Relaxed crystal structures

LuTa3O9 (P21/m), relaxed in r2SCANh:
{"group": "P2_1/m", "cell": {"a": 5.188, "b": 7.393, "c": 8.201, "beta": 92.53}, "sites": [["Lu", "2e", 0.0327, 0.25, 0.4346], ["Ta", "2a", 0, 0, 0], ["Ta", "4f", 0.4715, 0.0078, 0.6969], ["O", "2e", 0.1041, 0.25, 0.9773], ["O", "2e", 0.3282, 0.25, 0.6512], ["O", "2e", 0.4162, 0.25, 0.3132], ["O", "4f", 0.1448, 0.5669, 0.783], ["O", "4f", 0.2562, 0.5457, 0.4671], ["O", "4f", 0.3288, 0.5584, 0.1189]]}

Lu4BiTa11O36 (P-1), relaxed in r2SCANh:
{"group": "P-1", "cell": {"a": 10.381, "b": 7.409, "c": 8.243, "alpha": 90.15, "beta": 92.57, "gamma": 90.04}, "sites": [["Bi", "1a", 0, 0, 0], ["Ta", "1d", 0.5, 0, 0], ["Ta", "1c", 0, 0.5, 0], ["Ta", "1e", 0.5, 0.5, 0], ["Lu", "2i", 0.017, 0.2495, 0.4366], ["Lu", "2i", 0.5162, 0.2523, 0.4343], ["Ta", "2i", 0.2376, 0.0082, 0.6949], ["Ta", "2i", 0.7336, 0.0076, 0.695], ["Ta", "2i", 0.2359, 0.4934, 0.6969], ["Ta", "2i", 0.7359, 0.4922, 0.6963], ["O", "2i", 0.0609, 0.2562, 0.9756], ["O", "2i", 0.5508, 0.2499, 0.9771], ["O", "2i", 0.1662, 0.2504, 0.6507], ["O", "2i", 0.6634, 0.2506, 0.6503], ["O", "2i", 0.2083, 0.2496, 0.3133], ["O", "2i", 0.7067, 0.2499, 0.3141], ["O", "2i", 0.0736, 0.5669, 0.7848], ["O", "2i", 0.5734, 0.566, 0.784], ["O", "2i", 0.0722, 0.9299, 0.7719], ["O", "2i", 0.5711, 0.9328, 0.7828], ["O", "2i", 0.1282, 0.5454, 0.468], ["O", "2i", 0.628, 0.5451, 0.4677], ["O", "2i", 0.1296, 0.9543, 0.4671], ["O", "2i", 0.6269, 0.9539, 0.4674], ["O", "2i", 0.1631, 0.559, 0.1212], ["O", "2i", 0.6641, 0.5566, 0.1199], ["O", "2i", 0.1713, 0.9331, 0.121], ["O", "2i", 0.6651, 0.9431, 0.1189]]}

Lu4Ta11ReO36 (P1), relaxed in r2SCANh:
{"group": "P1", "cell": {"a": 10.361, "b": 7.399, "c": 8.188, "alpha": 89.99, "beta": 92.55, "gamma": 90.18}, "sites": [["Re", "1a", 0.2342, 0.0032, 0.6899], ["Ta", "1a", 0.736, 0.007, 0.6946], ["Ta", "1a", 0.2362, 0.4893, 0.6995], ["Ta", "1a", 0.7351, 0.4916, 0.6979], ["Ta", "1a", 0.2639, 0.507, 0.3043], ["Ta", "1a", 0.7643, 0.5073, 0.3033], ["Ta", "1a", 0.2643, 0.992, 0.3003], ["Ta", "1a", 0.7642, 0.9919, 0.3014], ["Ta", "1a", 0.0021, 0.0148, -0.0023], ["Ta", "1a", 0.501, 0.0038, -0.003], ["Ta", "1a", -0.0016, 0.5136, 0.0009], ["Ta", "1a", 0.4979, 0.5049, 0.0015], ["Lu", "1a", 0.0172, 0.2518, 0.4373], ["Lu", "1a", 0.5164, 0.2517, 0.4347], ["Lu", "1a", 0.482, 0.7482, 0.5666], ["Lu", "1a", 0.9843, 0.7479, 0.5661], ["O", "1a", 0.0539, 0.2553, 0.9771], ["O", "1a", 0.551, 0.249, 0.9765], ["O", "1a", 0.4473, 0.7489, 0.0251], ["O", "1a", 0.9478, 0.7553, 0.0205], ["O", "1a", 0.1625, 0.2506, 0.6525], ["O", "1a", 0.6639, 0.2495, 0.6515], ["O", "1a", 0.3348, 0.7503, 0.3486], ["O", "1a", 0.8357, 0.7508, 0.3483], ["O", "1a", 0.2075, 0.2492, 0.3124], ["O", "1a", 0.7081, 0.2496, 0.3125], ["O", "1a", 0.295, 0.7459, 0.6913], ["O", "1a", 0.7918, 0.75, 0.6868], ["O", "1a", 0.0724, 0.57, 0.7833], ["O", "1a", 0.5721, 0.5666, 0.784], ["O", "1a", 0.0734, 0.9388, 0.7789], ["O", "1a", 0.5718, 0.9329, 0.7817], ["O", "1a", 0.4279, 0.4326, 0.2189], ["O", "1a", 0.928, 0.436, 0.217], ["O", "1a", 0.4265, 0.0671, 0.215], ["O", "1a", 0.9277, 0.0691, 0.2151], ["O", "1a", 0.1277, 0.5442, 0.4677], ["O", "1a", 0.6278, 0.5445, 0.4676], ["O", "1a", 0.1288, 0.9547, 0.4684], ["O", "1a", 0.6274, 0.9549, 0.4658], ["O", "1a", 0.3722, 0.4546, 0.5336], ["O", "1a", 0.8719, 0.4552, 0.5336], ["O", "1a", 0.3694, 0.0457, 0.5323], ["O", "1a", 0.8717, 0.0458, 0.5314], ["O", "1a", 0.1647, 0.5607, 0.1199], ["O", "1a", 0.6647, 0.5573, 0.1187], ["O", "1a", 0.1649, 0.9427, 0.1155], ["O", "1a", 0.6636, 0.941, 0.1168], ["O", "1a", 0.3354, 0.4362, 0.8845], ["O", "1a", 0.836, 0.4422, 0.8817], ["O", "1a", 0.3347, 0.0495, 0.871], ["O", "1a", 0.8361, 0.0599, 0.8789]]}

Pb2Lu5Ta17O54 (P1), relaxed in r2SCANh:
{"group": "P1", "cell": {"a": 15.59, "b": 7.412, "c": 8.236, "alpha": 89.81, "beta": 92.48, "gamma": 89.91}, "sites": [["Pb", "1a", 0.0088, 0.2502, 0.4347], ["Pb", "1a", 0.5106, 0.5118, 0.3023], ["Lu", "1a", 0.3446, 0.2517, 0.4386], ["Lu", "1a", 0.6779, 0.2508, 0.4362], ["Lu", "1a", 0.3235, 0.7483, 0.5692], ["Lu", "1a", 0.656, 0.7492, 0.5681], ["Lu", "1a", 0.9902, 0.7496, 0.5618], ["Ta", "1a", 0.0021, 0.0076, -0.0032], ["Ta", "1a", 0.3337, 0.0029, -0.0027], ["Ta", "1a", 0.6658, 0.0106, 0.0031], ["Ta", "1a", 0, 0.5095, -0.0021], ["Ta", "1a", 0.3332, 0.5089, 0.0012], ["Ta", "1a", 0.666, 0.5054, 0.0042], ["Ta", "1a", 0.1572, 0.0048, 0.6956], ["Ta", "1a", 0.4915, 0.0055, 0.6961], ["Ta", "1a", 0.8228, 0.0054, 0.6993], ["Ta", "1a", 0.1569, 0.4911, 0.6968], ["Ta", "1a", 0.4899, 0.4903, 0.6996], ["Ta", "1a", 0.8234, 0.4922, 0.6979], ["Ta", "1a", 0.1764, 0.5095, 0.3028], ["Ta", "1a", 0.8418, 0.5083, 0.2991], ["Ta", "1a", 0.1769, 0.9893, 0.3025], ["Ta", "1a", 0.5077, 0.9922, 0.3031], ["Ta", "1a", 0.8419, 0.9916, 0.301], ["O", "1a", 0.0347, 0.2506, 0.9786], ["O", "1a", 0.3631, 0.2474, 0.9762], ["O", "1a", 0.7031, 0.2489, 0.9709], ["O", "1a", 0.2922, 0.751, 0.0192], ["O", "1a", 0.634, 0.7501, 0.0199], ["O", "1a", 0.9654, 0.7508, 0.0248], ["O", "1a", 0.1051, 0.2487, 0.6486], ["O", "1a", 0.4434, 0.248, 0.6552], ["O", "1a", 0.7794, 0.2496, 0.6496], ["O", "1a", 0.2228, 0.7489, 0.3503], ["O", "1a", 0.5658, 0.7639, 0.353], ["O", "1a", 0.8899, 0.75, 0.3475], ["O", "1a", 0.132, 0.2491, 0.3163], ["O", "1a", 0.4667, 0.2399, 0.3126], ["O", "1a", 0.8057, 0.2505, 0.3123], ["O", "1a", 0.1934, 0.7487, 0.6855], ["O", "1a", 0.5279, 0.7488, 0.6887], ["O", "1a", 0.8633, 0.7499, 0.682], ["O", "1a", 0.0478, 0.5682, 0.783], ["O", "1a", 0.3798, 0.566, 0.7811], ["O", "1a", 0.718, 0.5672, 0.7819], ["O", "1a", 0.0481, 0.9332, 0.7842], ["O", "1a", 0.3817, 0.9329, 0.7848], ["O", "1a", 0.7165, 0.9339, 0.7835], ["O", "1a", 0.2828, 0.4309, 0.2182], ["O", "1a", 0.6304, 0.4297, 0.2166], ["O", "1a", 0.9519, 0.4332, 0.2169], ["O", "1a", 0.2824, 0.0677, 0.2172], ["O", "1a", 0.617, 0.0711, 0.2138], ["O", "1a", 0.9514, 0.0674, 0.217], ["O", "1a", 0.0847, 0.5484, 0.4657], ["O", "1a", 0.4134, 0.5426, 0.4775], ["O", "1a", 0.7553, 0.5459, 0.468], ["O", "1a", 0.0856, 0.9504, 0.4679], ["O", "1a", 0.4191, 0.9501, 0.4705], ["O", "1a", 0.7542, 0.9561, 0.4688], ["O", "1a", 0.245, 0.4507, 0.5316], ["O", "1a", 0.5841, 0.4548, 0.542], ["O", "1a", 0.9182, 0.4524, 0.5292], ["O", "1a", 0.2467, 0.0463, 0.5321], ["O", "1a", 0.5815, 0.0488, 0.5351], ["O", "1a", 0.9179, 0.0468, 0.5298], ["O", "1a", 0.1095, 0.5564, 0.1188], ["O", "1a", 0.4388, 0.564, 0.0977], ["O", "1a", 0.7804, 0.5592, 0.1117], ["O", "1a", 0.1087, 0.9414, 0.1208], ["O", "1a", 0.4398, 0.9352, 0.1224], ["O", "1a", 0.7756, 0.9418, 0.1193], ["O", "1a", 0.2212, 0.4375, 0.8777], ["O", "1a", 0.5589, 0.4423, 0.8822], ["O", "1a", 0.8921, 0.4416, 0.8787], ["O", "1a", 0.222, 0.0564, 0.8787], ["O", "1a", 0.5569, 0.0558, 0.8816], ["O", "1a", 0.8908, 0.0557, 0.8807]]}

Lu3Ta12NbO36 (Pm), relaxed in r2SCAN:
{"group": "Pm", "cell": {"a": 10.34, "b": 7.395, "c": 8.273, "beta": 92.23}, "sites": [["Nb", "1a", 0.0266, 0, 0.4587], ["Lu", "1a", 0.5149, 0, 0.4345], ["Lu", "1b", 0.484, 0.5, 0.5629], ["Lu", "1b", 0.9847, 0.5, 0.5663], ["Ta", "2c", -0.0013, 0.2485, -0.0025], ["Ta", "2c", 0.5017, 0.2508, 0.0017], ["Ta", "2c", 0.2379, 0.2432, 0.7004], ["Ta", "2c", 0.7349, 0.2418, 0.6933], ["Ta", "2c", 0.2613, 0.2574, 0.3025], ["Ta", "2c", 0.7668, 0.2555, 0.3027], ["O", "1a", 0.0544, 0, 0.9708], ["O", "1a", 0.5528, 0, 0.9791], ["O", "1b", 0.4464, 0.5, 0.0241], ["O", "1b", 0.9485, 0.5, 0.017], ["O", "1a", 0.1655, 0, 0.6571], ["O", "1a", 0.6616, 0, 0.6499], ["O", "1b", 0.3309, 0.5, 0.3512], ["O", "1b", 0.8376, 0.5, 0.3498], ["O", "1a", 0.2024, 0, 0.3224], ["O", "1a", 0.7046, 0, 0.3122], ["O", "1b", 0.2932, 0.5, 0.6863], ["O", "1b", 0.793, 0.5, 0.6823], ["O", "2c", 0.073, 0.3187, 0.7802], ["O", "2c", 0.573, 0.3175, 0.7847], ["O", "2c", 0.4247, 0.1821, 0.2172], ["O", "2c", 0.9236, 0.1835, 0.2059], ["O", "2c", 0.1238, 0.2876, 0.4684], ["O", "2c", 0.6283, 0.2962, 0.4682], ["O", "2c", 0.3718, 0.2053, 0.5329], ["O", "2c", 0.875, 0.1977, 0.5291], ["O", "2c", 0.1635, 0.307, 0.1189], ["O", "2c", 0.6636, 0.3094, 0.1218], ["O", "2c", 0.336, 0.1913, 0.883], ["O", "2c", 0.8355, 0.1909, 0.8752]]}

Lu4Ta12O35Se (Cm), relaxed in r2SCAN:
{"group": "Cm", "cell": {"a": 10.361, "b": 15.022, "c": 8.243, "beta": 92.35}, "sites": [["Se", "2a", 0.1311, 0, 0.9644], ["Lu", "2a", 0.0145, 0, 0.4246], ["Lu", "2a", 0.5154, 0, 0.4392], ["Lu", "4b", 0.4814, 0.2456, 0.5661], ["Ta", "4b", 0.9949, 0.1375, 0.0043], ["Ta", "4b", 0.5029, 0.1209, 0], ["Ta", "4b", 0.2253, 0.1198, 0.6985], ["Ta", "4b", 0.74, 0.1214, 0.6961], ["Ta", "4b", 0.2642, 0.1299, 0.307], ["Ta", "4b", 0.763, 0.129, 0.3053], ["O", "2a", 0.5574, 0, 0.9793], ["O", "4b", 0.944, 0.2551, 0.0263], ["O", "2a", 0.1647, 0, 0.6259], ["O", "2a", 0.6688, 0, 0.6523], ["O", "4b", 0.3363, 0.2512, 0.3476], ["O", "2a", 0.2103, 0, 0.3121], ["O", "2a", 0.7092, 0, 0.3133], ["O", "4b", 0.2891, 0.2502, 0.6845], ["O", "4b", 0.0675, 0.1696, 0.7781], ["O", "4b", 0.5788, 0.1558, 0.7868], ["O", "4b", 0.4276, 0.0911, 0.2154], ["O", "4b", 0.9268, 0.0918, 0.2105], ["O", "4b", 0.1274, 0.1493, 0.4689], ["O", "4b", 0.6275, 0.1458, 0.4678], ["O", "4b", 0.3702, 0.1044, 0.5329], ["O", "4b", 0.8736, 0.1019, 0.5288], ["O", "4b", 0.1605, 0.1641, 0.1308], ["O", "4b", 0.6667, 0.1535, 0.1183], ["O", "4b", 0.3476, 0.1015, 0.8669], ["O", "4b", 0.8429, 0.0949, 0.8794]]}

Lu4Ta12O35S (Cm), relaxed in r2SCANh:
{"group": "Cm", "cell": {"a": 10.349, "b": 14.964, "c": 8.221, "beta": 92.5}, "sites": [["Lu", "2a", 0, 0, 0], ["Lu", "2a", 0.4988, 0, 0.0091], ["Lu", "4b", 0.0328, 0.2474, 0.8719], ["Ta", "4b", 0.0136, 0.1216, 0.4382], ["Ta", "4b", 0.0192, 0.3648, 0.4334], ["Ta", "4b", 0.251, 0.1298, 0.1327], ["Ta", "4b", 0.2521, 0.3711, 0.1325], ["Ta", "4b", 0.2766, 0.3789, 0.7412], ["Ta", "4b", 0.2857, 0.1212, 0.7407], ["O", "2a", 0.3044, 0, 0.1252], ["O", "2a", 0.3486, 0, 0.8013], ["O", "2a", 0.8064, 0, 0.1234], ["O", "2a", 0.8473, 0, 0.7852], ["O", "2a", 0.9596, 0, 0.4595], ["O", "4b", 0.0706, 0.2454, 0.4135], ["O", "4b", 0.0879, 0.0912, 0.2221], ["O", "4b", 0.0886, 0.4075, 0.2248], ["O", "4b", 0.1423, 0.398, 0.9071], ["O", "4b", 0.1441, 0.1046, 0.9048], ["O", "4b", 0.1734, 0.0985, 0.5651], ["O", "4b", 0.1748, 0.404, 0.557], ["O", "4b", 0.1795, 0.251, 0.0895], ["O", "4b", 0.2251, 0.2504, 0.7527], ["O", "4b", 0.3499, 0.3473, 0.3186], ["O", "4b", 0.3536, 0.1638, 0.309], ["O", "4b", 0.3875, 0.3536, 0.9694], ["O", "4b", 0.3877, 0.1481, 0.9699], ["O", "4b", 0.439, 0.3441, 0.652], ["O", "4b", 0.4451, 0.1667, 0.6583], ["S", "2a", 0.4045, 0, 0.4692]]}

Lu4Ta12O35S (Cm), relaxed in HSE06:
{"group": "Cm", "cell": {"a": 10.391, "b": 15.001, "c": 8.241, "beta": 92.51}, "sites": [["Lu", "2a", 0, 0, 0], ["Lu", "2a", 0.4987, 0, 0.0092], ["Lu", "4b", 0.034, 0.2476, 0.8731], ["Ta", "4b", 0.0146, 0.1216, 0.4391], ["Ta", "4b", 0.0197, 0.3651, 0.4341], ["Ta", "4b", 0.2516, 0.1296, 0.133], ["Ta", "4b", 0.2529, 0.3713, 0.1328], ["Ta", "4b", 0.2772, 0.3787, 0.7424], ["Ta", "4b", 0.2864, 0.1214, 0.7419], ["O", "2a", 0.3049, 0, 0.1251], ["O", "2a", 0.3481, 0, 0.8009], ["O", "2a", 0.8068, 0, 0.1228], ["O", "2a", 0.8465, 0, 0.7856], ["O", "2a", 0.9625, 0, 0.46], ["O", "4b", 0.0691, 0.2456, 0.4154], ["O", "4b", 0.0898, 0.0917, 0.2238], ["O", "4b", 0.0906, 0.4072, 0.2268], ["O", "4b", 0.1433, 0.3977, 0.9088], ["O", "4b", 0.145, 0.105, 0.9063], ["O", "4b", 0.1738, 0.0996, 0.5669], ["O", "4b", 0.1742, 0.4032, 0.5595], ["O", "4b", 0.1816, 0.251, 0.0906], ["O", "4b", 0.226, 0.2505, 0.7547], ["O", "4b", 0.352, 0.3484, 0.3177], ["O", "4b", 0.3553, 0.1628, 0.308], ["O", "4b", 0.3879, 0.354, 0.9693], ["O", "4b", 0.3881, 0.1476, 0.9699], ["O", "4b", 0.4384, 0.3447, 0.6518], ["O", "4b", 0.4447, 0.1664, 0.6589], ["S", "2a", 0.405, 0, 0.4696]]}

Lu3AuTa12O36 (Pm), relaxed in r2SCANh:
{"group": "Pm", "cell": {"a": 10.519, "b": 7.394, "c": 8.216, "beta": 92.4}, "sites": [["Au", "1a", 0.9362, 0, 0.3951], ["Lu", "1a", 0.5082, 0, 0.4313], ["Lu", "1b", 0.4772, 0.5, 0.5644], ["Lu", "1b", 0.9834, 0.5, 0.5555], ["Ta", "2c", 0.0024, 0.2537, -0.0081], ["Ta", "2c", 0.4906, 0.2467, 0.0021], ["Ta", "2c", 0.236, 0.2418, 0.6923], ["Ta", "2c", 0.7317, 0.2447, 0.7014], ["Ta", "2c", 0.2594, 0.2574, 0.3074], ["Ta", "2c", 0.7491, 0.263, 0.2972], ["O", "1a", 0.0437, 0, 0.9845], ["O", "1a", 0.5497, 0, 0.9738], ["O", "1b", 0.4484, 0.5, 0.0165], ["O", "1b", 0.9467, 0.5, 0.0272], ["O", "1a", 0.1784, 0, 0.6627], ["O", "1a", 0.6716, 0, 0.6449], ["O", "1b", 0.3393, 0.5, 0.3435], ["O", "1b", 0.8254, 0.5, 0.3435], ["O", "1a", 0.2303, 0, 0.3186], ["O", "1a", 0.6918, 0, 0.3015], ["O", "1b", 0.297, 0.5, 0.6945], ["O", "1b", 0.793, 0.5, 0.6797], ["O", "2c", 0.0727, 0.3172, 0.7848], ["O", "2c", 0.5739, 0.3146, 0.7823], ["O", "2c", 0.4284, 0.1883, 0.2167], ["O", "2c", 0.921, 0.1916, 0.2202], ["O", "2c", 0.1379, 0.3126, 0.4728], ["O", "2c", 0.6268, 0.2969, 0.4669], ["O", "2c", 0.3748, 0.2094, 0.5352], ["O", "2c", 0.8755, 0.2108, 0.5313], ["O", "2c", 0.1587, 0.3037, 0.123], ["O", "2c", 0.6601, 0.3137, 0.1119], ["O", "2c", 0.334, 0.1947, 0.8821], ["O", "2c", 0.835, 0.1971, 0.8813]]}

Lu4AuTa11O36 (P-1), relaxed in r2SCAN:
{"group": "P-1", "cell": {"a": 10.387, "b": 7.405, "c": 8.188, "alpha": 89.98, "beta": 92.47, "gamma": 89.97}, "sites": [["Au", "1a", 0, 0, 0], ["Ta", "1d", 0.5, 0, 0], ["Ta", "1c", 0, 0.5, 0], ["Ta", "1e", 0.5, 0.5, 0], ["Lu", "2i", 0.0174, 0.2519, 0.4349], ["Lu", "2i", 0.5163, 0.2501, 0.4343], ["Ta", "2i", 0.235, 0.0096, 0.6989], ["Ta", "2i", 0.7371, 0.0082, 0.6965], ["Ta", "2i", 0.2362, 0.4938, 0.6973], ["Ta", "2i", 0.7356, 0.4923, 0.6975], ["O", "2i", 0.0562, 0.2539, 0.9763], ["O", "2i", 0.5527, 0.2498, 0.977], ["O", "2i", 0.1646, 0.2511, 0.6507], ["O", "2i", 0.6639, 0.2498, 0.6518], ["O", "2i", 0.2081, 0.2498, 0.3132], ["O", "2i", 0.7075, 0.2487, 0.3113], ["O", "2i", 0.0721, 0.5669, 0.7815], ["O", "2i", 0.5715, 0.5681, 0.7824], ["O", "2i", 0.0686, 0.9331, 0.7818], ["O", "2i", 0.5725, 0.934, 0.7824], ["O", "2i", 0.128, 0.5462, 0.4663], ["O", "2i", 0.6274, 0.5453, 0.4667], ["O", "2i", 0.1278, 0.9526, 0.471], ["O", "2i", 0.6293, 0.9535, 0.4673], ["O", "2i", 0.1659, 0.5587, 0.1172], ["O", "2i", 0.6644, 0.5593, 0.1179], ["O", "2i", 0.1614, 0.9414, 0.1199], ["O", "2i", 0.6654, 0.9399, 0.1167]]}

Lu4Ta12O35S (P1), relaxed in r2SCANh:
{"group": "P1", "cell": {"a": 10.426, "b": 7.414, "c": 8.253, "alpha": 90.41, "beta": 92.01, "gamma": 89.69}, "sites": [["S", "1a", 0.3089, 0.1077, 0.9199], ["Ta", "1a", 0.2281, 0.0022, 0.6845], ["Ta", "1a", 0.736, 0.0084, 0.6993], ["Ta", "1a", 0.2349, 0.4891, 0.6926], ["Ta", "1a", 0.737, 0.4926, 0.696], ["Ta", "1a", 0.2647, 0.5057, 0.2996], ["Ta", "1a", 0.7634, 0.5078, 0.3037], ["Ta", "1a", 0.2671, 0.9904, 0.3009], ["Ta", "1a", 0.7694, 0.9939, 0.3113], ["Ta", "1a", 0.001, -0.0001, -0.0034], ["Ta", "1a", 0.5131, 0.984, 0.0102], ["Ta", "1a", -0.0021, 0.5041, -0.0006], ["Ta", "1a", 0.5057, 0.4893, -0.0014], ["Lu", "1a", 0.0171, 0.2517, 0.43], ["Lu", "1a", 0.5169, 0.2464, 0.4369], ["Lu", "1a", 0.4831, 0.7498, 0.565], ["Lu", "1a", 0.9823, 0.7465, 0.5641], ["O", "1a", 0.0443, 0.2466, 0.9781], ["O", "1a", 0.5594, 0.25, 0.9813], ["O", "1a", 0.4542, 0.7508, 0.03], ["O", "1a", 0.9449, 0.7478, 0.0227], ["O", "1a", 0.1594, 0.2529, 0.643], ["O", "1a", 0.6653, 0.2503, 0.6532], ["O", "1a", 0.335, 0.7472, 0.3475], ["O", "1a", 0.8358, 0.7488, 0.3514], ["O", "1a", 0.2104, 0.2476, 0.311], ["O", "1a", 0.7083, 0.2502, 0.3165], ["O", "1a", 0.2891, 0.7514, 0.6814], ["O", "1a", 0.7918, 0.7504, 0.6861], ["O", "1a", 0.0737, 0.5645, 0.7845], ["O", "1a", 0.5753, 0.5686, 0.7845], ["O", "1a", 0.0639, 0.9285, 0.7775], ["O", "1a", 0.5727, 0.9339, 0.7877], ["O", "1a", 0.4269, 0.4313, 0.2126], ["O", "1a", 0.9261, 0.4341, 0.2159], ["O", "1a", 0.4362, 0.0601, 0.2295], ["O", "1a", 0.9265, 0.067, 0.218], ["O", "1a", 0.1292, 0.5467, 0.4657], ["O", "1a", 0.6283, 0.546, 0.469], ["O", "1a", 0.1259, 0.9564, 0.4638], ["O", "1a", 0.6293, 0.9548, 0.4731], ["O", "1a", 0.3715, 0.4529, 0.5292], ["O", "1a", 0.8725, 0.4547, 0.5312], ["O", "1a", 0.3699, 0.042, 0.5315], ["O", "1a", 0.8719, 0.0467, 0.5343], ["O", "1a", 0.163, 0.5502, 0.118], ["O", "1a", 0.6651, 0.5588, 0.1216], ["O", "1a", 0.1542, 0.9312, 0.1323], ["O", "1a", 0.6725, 0.9382, 0.1258], ["O", "1a", 0.3419, 0.4652, 0.8736], ["O", "1a", 0.8364, 0.4427, 0.8777], ["O", "1a", 0.8332, 0.0534, 0.8841]]}

Lu4Ta12O35S (P1), relaxed in r2SCANh:
{"group": "P1", "cell": {"a": 10.426, "b": 9.084, "c": 8.254, "alpha": 91.5, "beta": 92.02, "gamma": 54.7}, "sites": [["S", "1a", 0.255, 0.107, 0.9206], ["Ta", "1a", 0.2259, 0.0033, 0.6855], ["Ta", "1a", 0.7323, 0.0081, 0.699], ["Ta", "1a", 0.9888, 0.4913, 0.6919], ["Ta", "1a", 0.4917, 0.492, 0.6958], ["Ta", "1a", 0.0117, 0.5072, 0.2998], ["Ta", "1a", 0.5096, 0.5076, 0.3028], ["Ta", "1a", 0.2714, 0.9919, 0.3022], ["Ta", "1a", 0.772, 0.9937, 0.3111], ["Ta", "1a", 0.0052, -0.0146, 0.999], ["Ta", "1a", 0.5208, 0.9838, 0.0095], ["Ta", "1a", 0.7573, 0.4889, 0.9978], ["Ta", "1a", 0.2598, 0.4898, 0.9984], ["Lu", "1a", 0.8909, 0.2522, 0.4303], ["Lu", "1a", 0.3939, 0.2465, 0.4367], ["Lu", "1a", 0.608, 0.7514, 0.5644], ["Lu", "1a", 0.1091, 0.7452, 0.5647], ["O", "1a", 0.9234, 0.2461, 0.9775], ["O", "1a", 0.4338, 0.2482, 0.9823], ["O", "1a", 0.5766, 0.749, 0.0259], ["O", "1a", 0.074, 0.7472, 0.0264], ["O", "1a", 0.0325, 0.2533, 0.6435], ["O", "1a", 0.541, 0.2503, 0.6531], ["O", "1a", 0.4603, 0.7484, 0.3502], ["O", "1a", 0.9623, 0.7483, 0.3491], ["O", "1a", 0.0861, 0.2488, 0.3122], ["O", "1a", 0.5834, 0.2497, 0.3154], ["O", "1a", 0.4168, 0.7515, 0.6869], ["O", "1a", 0.913, 0.7513, 0.6812], ["O", "1a", 0.7899, 0.5664, 0.7839], ["O", "1a", 0.2932, 0.5654, 0.785], ["O", "1a", 0.1006, 0.927, 0.7782], ["O", "1a", 0.6059, 0.934, 0.7878], ["O", "1a", 0.2117, 0.4307, 0.2134], ["O", "1a", 0.709, 0.4339, 0.2148], ["O", "1a", 0.4069, 0.0588, 0.23], ["O", "1a", 0.8923, 0.0674, 0.2174], ["O", "1a", 0.8549, 0.5478, 0.4648], ["O", "1a", 0.3564, 0.5452, 0.4696], ["O", "1a", 0.1484, 0.9551, 0.465], ["O", "1a", 0.6506, 0.9565, 0.4723], ["O", "1a", 0.1449, 0.4537, 0.5293], ["O", "1a", 0.6451, 0.4549, 0.5307], ["O", "1a", 0.3483, 0.043, 0.5325], ["O", "1a", 0.8487, 0.0464, 0.5336], ["O", "1a", 0.8883, 0.5513, 0.1182], ["O", "1a", 0.385, 0.5581, 0.1213], ["O", "1a", 0.188, 0.9343, 0.1328], ["O", "1a", 0.7038, 0.9347, 0.1264], ["O", "1a", 0.1106, 0.4612, 0.8721], ["O", "1a", 0.6142, 0.4456, 0.8786], ["O", "1a", 0.8069, 0.0539, 0.8838]]}
